Relaxed structures: P4/mmm K2PdCl4(100) on C2/m As2Te3(001)

4 cells of K2PdCl4(100) on 4 of As2Te3(001), with [001] along [010]; the film is strained by +4.6% and +0.3% in the plane and −1.0% along its normal. The learned potential PET-MAD placed the film on the substrate, for up to three pairs of terminations. DFT then relaxed up to 6 Å on each side of the interface, with the rest of the substrate held and the rest of the film rigid, and the same atoms of each slab alone.

The interface (48 As, 48 Cl, 24 K, 12 Pd and 72 Te atoms), relaxed in r2SCAN+rVV10:
204
Lattice="-8.0433 0 0 0 -14.6534 0 0 0 64" pbc="T T F"
As -6.018 -7.676 6.986
As -1.996 -7.676 6.986
As -8.029 -0.349 6.986
As -4.007 -0.349 6.986
Te -8.04 -12.551 7.833
Te -4.019 -12.551 7.833
Te -6.029 -5.224 7.833
Te -2.008 -5.224 7.833
Te -8.029 -8.746 8.424
Te -4.008 -8.746 8.424
Te -6.018 -1.419 8.424
Te -1.997 -1.419 8.424
As -6.036 -13.354 9.803
As -2.014 -13.354 9.803
As -4.025 -6.027 9.803
As -0.003 -6.027 9.803
Te -6.032 -10.848 10.899
Te -2.01 -10.848 10.899
Te -4.021 -3.521 10.899
Te 0.001 -3.521 10.899
Te -4.023 -14.357 11.555
Te -0.002 -14.357 11.555
Te -6.034 -7.03 11.555
Te -2.012 -7.03 11.555
As -4.022 -11.829 12.651
As 0 -11.829 12.651
As -6.032 -4.503 12.651
As -2.011 -4.503 12.651
Te -4.022 -9.211 14.111
Te 0 -9.211 14.111
Te -6.032 -1.884 14.111
Te -2.011 -1.884 14.111
Te -6.032 -12.734 14.583
Te -2.011 -12.734 14.583
Te -4.022 -5.407 14.583
Te 0 -5.407 14.583
As -6.032 -10.3 15.609
As -2.011 -10.3 15.609
As -4.022 -2.974 15.609
As 0 -2.974 15.609
As -4.022 -14.109 16.863
As 0 -14.109 16.863
As -6.032 -6.782 16.863
As -2.011 -6.782 16.863
Te -4.022 -11.675 17.889
Te 0 -11.675 17.889
Te -6.032 -4.349 17.889
Te -2.011 -4.349 17.889
Te -4.022 -7.872 18.361
Te 0 -7.872 18.361
Te -6.032 -0.545 18.361
Te -2.011 -0.545 18.361
As -6.032 -12.58 19.82
As -2.011 -12.58 19.82
As -4.022 -5.253 19.82
As 0 -5.253 19.82
Te -6.032 -10.048 20.906
Te -2.011 -10.048 20.906
Te -4.022 -2.721 20.906
Te 0 -2.721 20.906
Te -4.022 -13.552 21.556
Te 0 -13.552 21.556
Te -6.032 -6.225 21.556
Te -2.011 -6.225 21.556
As -4.022 -11.02 22.641
As 0 -11.02 22.641
As -6.032 -3.693 22.641
As -2.011 -3.693 22.641
Te -4.022 -8.401 24.101
Te 0 -8.401 24.101
Te -6.032 -1.075 24.101
Te -2.011 -1.075 24.101
Te -6.032 -11.924 24.572
Te -2.011 -11.924 24.572
Te -4.022 -4.597 24.572
Te 0 -4.597 24.572
As -6.032 -9.491 25.599
As -2.011 -9.491 25.599
As -4.022 -2.164 25.599
As 0 -2.164 25.599
As -4.022 -13.299 26.852
As 0 -13.299 26.852
As -6.032 -5.972 26.852
As -2.011 -5.972 26.852
Te -4.022 -10.866 27.879
Te 0 -10.866 27.879
Te -6.032 -3.539 27.879
Te -2.011 -3.539 27.879
Te -6.032 -14.389 28.351
Te -2.011 -14.389 28.351
Te -4.022 -7.062 28.351
Te 0 -7.062 28.351
As -6.032 -11.77 29.81
As -2.011 -11.77 29.81
As -4.022 -4.443 29.81
As 0 -4.443 29.81
Te -6.032 -9.261 30.944
Te -2.009 -9.25 30.921
Te -8.037 -1.937 30.942
Te -4.035 -1.936 30.938
Te -4.014 -12.763 31.541
Te -0.008 -12.765 31.542
Te -6.033 -5.463 31.534
Te -2.012 -5.447 31.522
As -3.979 -10.277 32.647
As -2.019 -2.94 32.599
As -0.04 -10.285 32.654
As -6.033 -3.018 32.679
Te -2.014 -0.332 34.131
Te -4.018 -7.655 34.175
Te -0.009 -7.656 34.178
Te -6.033 -0.345 34.156
Te -6.027 -11.147 34.454
Te -3.999 -3.859 34.543
Te -0.035 -3.855 34.526
Te -2.013 -11.153 34.622
As -6.033 -8.806 35.561
As -2.014 -8.768 35.64
As -4.002 -1.477 35.565
As -0.023 -1.477 35.558
K -6.124 -5.378 37.019
K -6.18 -12.828 37.275
Cl -4.072 -10.986 38.415
Cl -0.211 -10.97 38.425
Cl -4.049 -7.005 38.425
Cl -0.172 -7.006 38.42
Cl -0.142 -3.631 38.444
Cl -4.005 -14.373 38.492
Cl -0.316 -14.358 38.493
Cl -4.107 -3.625 38.455
K -6.147 -8.988 40.031
Pd -4.097 -5.326 40.039
Pd -0.151 -5.327 40.033
Pd -4.056 -12.649 40.051
Pd -0.229 -12.64 40.056
K -2.129 -8.98 40.055
K -6.161 -1.663 40.105
K -2.137 -1.714 40.132
Cl -4.127 -14.291 41.693
Cl -0.145 -14.286 41.691
Cl -4.132 -10.975 41.658
Cl -0.122 -10.97 41.665
Cl -4.131 -6.989 41.658
Cl -0.122 -6.987 41.655
Cl -4.151 -3.682 41.679
Cl -0.118 -3.681 41.672
K -6.153 -12.647 43.523
K -2.131 -12.647 43.523
K -6.153 -5.32 43.523
K -2.131 -5.32 43.523
Cl -4.142 -14.325 45.38
Cl -0.121 -14.325 45.38
Cl -4.142 -10.968 45.383
Cl -0.12 -10.968 45.383
Cl -4.142 -6.999 45.38
Cl -0.121 -6.999 45.38
Cl -4.142 -3.641 45.383
Cl -0.12 -3.641 45.383
Pd -4.142 -12.647 46.99
Pd -0.121 -12.647 46.99
K -6.153 -8.983 46.988
K -2.131 -8.983 46.988
Pd -4.142 -5.321 46.99
Pd -0.121 -5.321 46.99
K -6.153 -1.656 46.988
K -2.131 -1.656 46.988
Cl -4.147 -14.329 48.598
Cl -0.126 -14.329 48.598
Cl -4.137 -10.966 48.598
Cl -0.115 -10.966 48.598
Cl -4.147 -7.003 48.598
Cl -0.126 -7.003 48.598
Cl -4.137 -3.639 48.598
Cl -0.115 -3.639 48.598
K -6.153 -12.647 50.454
K -2.131 -12.647 50.454
K -6.153 -5.32 50.454
K -2.131 -5.32 50.454
Cl -4.156 -14.299 52.32
Cl -0.107 -14.301 52.319
Cl -4.155 -10.99 52.318
Cl -0.106 -10.991 52.32
Cl -4.156 -6.972 52.32
Cl -0.107 -6.974 52.319
Cl -4.155 -3.663 52.318
Cl -0.106 -3.664 52.32
Pd -4.16 -12.642 53.949
Pd -0.101 -12.645 53.949
K -6.153 -8.978 53.949
K -2.135 -8.977 53.865
Pd -4.16 -5.315 53.949
Pd -0.101 -5.318 53.949
K -6.153 -1.651 53.949
K -2.135 -1.65 53.865
Cl -4.154 -14.323 55.557
Cl -0.125 -14.326 55.557
Cl -4.146 -10.957 55.551
Cl -0.117 -10.961 55.553
Cl -4.154 -6.996 55.557
Cl -0.125 -6.999 55.557
Cl -4.146 -3.631 55.551
Cl -0.117 -3.634 55.553
K -2.134 -12.641 57.008
K -2.134 -5.314 57.008

The strained slab of P4/mmm K2PdCl4(100) alone (48 Cl, 24 K and 12 Pd atoms), relaxed in r2SCAN+rVV10:
84
Lattice="-8.0433 0 0 0 -14.6534 0 0 0 33.6" pbc="T T F"
K -6.155 -12.637 6.781
K -6.153 -5.309 6.781
Cl -4.143 -14.32 8.232
Cl -0.131 -14.317 8.232
Cl -4.138 -10.955 8.238
Cl -0.124 -10.953 8.239
Cl -4.142 -6.994 8.235
Cl -0.125 -6.994 8.236
Cl -4.136 -3.627 8.237
Cl -0.121 -3.627 8.239
Pd -4.121 -12.638 9.841
Pd -0.137 -12.637 9.842
K -2.133 -8.974 9.835
Pd -4.118 -5.311 9.841
Pd -0.133 -5.311 9.843
K -2.13 -1.643 9.833
K -6.157 -8.967 9.928
K -6.152 -1.644 9.93
Cl -4.125 -14.295 11.47
Cl -0.132 -14.295 11.469
Cl -4.126 -10.983 11.468
Cl -0.131 -10.984 11.471
Cl -4.125 -6.968 11.469
Cl -0.131 -6.967 11.472
Cl -4.124 -3.657 11.469
Cl -0.131 -3.656 11.47
K -6.151 -12.64 13.334
K -2.129 -12.64 13.334
K -6.151 -5.314 13.334
K -2.129 -5.314 13.334
Cl -4.14 -14.319 15.191
Cl -0.119 -14.319 15.191
Cl -4.14 -10.961 15.194
Cl -0.118 -10.961 15.194
Cl -4.14 -6.992 15.191
Cl -0.119 -6.992 15.191
Cl -4.14 -3.635 15.194
Cl -0.118 -3.635 15.194
Pd -4.14 -12.641 16.801
Pd -0.119 -12.641 16.801
K -6.151 -8.976 16.799
K -2.129 -8.976 16.799
Pd -4.14 -5.314 16.801
Pd -0.119 -5.314 16.801
K -6.151 -1.65 16.799
K -2.129 -1.65 16.799
Cl -4.145 -14.323 18.409
Cl -0.124 -14.323 18.409
Cl -4.135 -10.959 18.408
Cl -0.113 -10.959 18.408
Cl -4.145 -6.996 18.409
Cl -0.124 -6.996 18.409
Cl -4.135 -3.633 18.408
Cl -0.113 -3.633 18.408
K -6.151 -12.64 20.265
K -2.129 -12.64 20.265
K -6.151 -5.314 20.265
K -2.129 -5.314 20.265
Cl -4.154 -14.293 22.131
Cl -0.105 -14.295 22.13
Cl -4.153 -10.984 22.129
Cl -0.104 -10.984 22.131
Cl -4.154 -6.966 22.131
Cl -0.105 -6.968 22.13
Cl -4.153 -3.657 22.129
Cl -0.104 -3.658 22.131
K -2.133 -8.97 23.675
K -2.133 -1.644 23.675
Pd -4.158 -12.636 23.759
Pd -0.099 -12.638 23.759
K -6.151 -8.972 23.759
Pd -4.158 -5.309 23.759
Pd -0.099 -5.311 23.759
K -6.151 -1.645 23.759
Cl -4.152 -14.316 25.368
Cl -0.123 -14.319 25.367
Cl -4.144 -10.951 25.362
Cl -0.115 -10.954 25.363
Cl -4.152 -6.99 25.368
Cl -0.123 -6.993 25.367
Cl -4.144 -3.624 25.362
Cl -0.115 -3.628 25.363
K -2.132 -12.634 26.819
K -2.132 -5.308 26.819
